Relaxed crystal structures

SbSeBr (Pnma), relaxed in HSE06+D3:
{"group": "Pnma", "cell": {"a": 8.188, "b": 3.957, "c": 10.033}, "sites": [["Sb", "4c", 0.1239, 0.25, 0.1359], ["Se", "4c", 0.3233, 0.25, 0.4515], ["Br", "4c", 0.0198, 0.25, 0.6812]]}

Sr2Si (Pnma), relaxed in HSE06+D3:
{"group": "Pnma", "cell": {"a": 7.868, "b": 5.058, "c": 9.393}, "sites": [["Sr", "4c", 0.0185, 0.25, 0.1794], ["Sr", "4c", 0.1561, 0.25, 0.5779], ["Si", "4c", 0.2526, 0.25, 0.8981]]}

TlAgSe (Pnma), relaxed in HSE06+D3:
{"group": "Pnma", "cell": {"a": 8.156, "b": 4.581, "c": 7.459}, "sites": [["Tl", "4c", 0.0006, 0.25, 0.1746], ["Ag", "4c", 0.3312, 0.25, 0.9166], ["Se", "4c", 0.1827, 0.25, 0.6041]]}

BaCaPb (Pnma), relaxed in HSE06+D3:
{"group": "Pnma", "cell": {"a": 8.719, "b": 5.265, "c": 9.522}, "sites": [["Ba", "4c", 0.019, 0.25, 0.1833], ["Ca", "4c", 0.1463, 0.25, 0.5732], ["Pb", "4c", 0.2748, 0.25, 0.8933]]}

BiSeCl (Pnma), relaxed in HSE06+D3:
{"group": "Pnma", "cell": {"a": 7.922, "b": 4.172, "c": 9.103}, "sites": [["Bi", "4c", 0.1942, 0.25, 0.0952], ["Se", "4c", 0.031, 0.25, 0.8305], ["Cl", "4c", 0.1446, 0.25, 0.4307]]}

BiSeCl (Pnma), relaxed in HSE06+D3:
{"group": "Pnma", "cell": {"a": 6.971, "b": 3.986, "c": 11.417}, "sites": [["Bi", "4c", 0.143, 0.25, 0.1251], ["Se", "4c", 0.2755, 0.25, 0.4607], ["Cl", "4c", 0.0361, 0.25, 0.7246]]}

SnClF (Pnma), relaxed in HSE06+D3:
{"group": "Pnma", "cell": {"a": 6.102, "b": 4.321, "c": 10.004}, "sites": [["Sn", "4c", 0.2137, 0.25, 0.0882], ["Cl", "4c", 0.3991, 0.25, 0.8621], ["F", "4c", 0.3959, 0.25, 0.5204]]}

Cs2Se (Pnma), relaxed in HSE06+D3:
{"group": "Pnma", "cell": {"a": 8.545, "b": 5.422, "c": 10.645}, "sites": [["Cs", "4c", 0.0307, 0.25, 0.1788], ["Cs", "4c", 0.1514, 0.25, 0.5716], ["Se", "4c", 0.2415, 0.25, 0.8868]]}
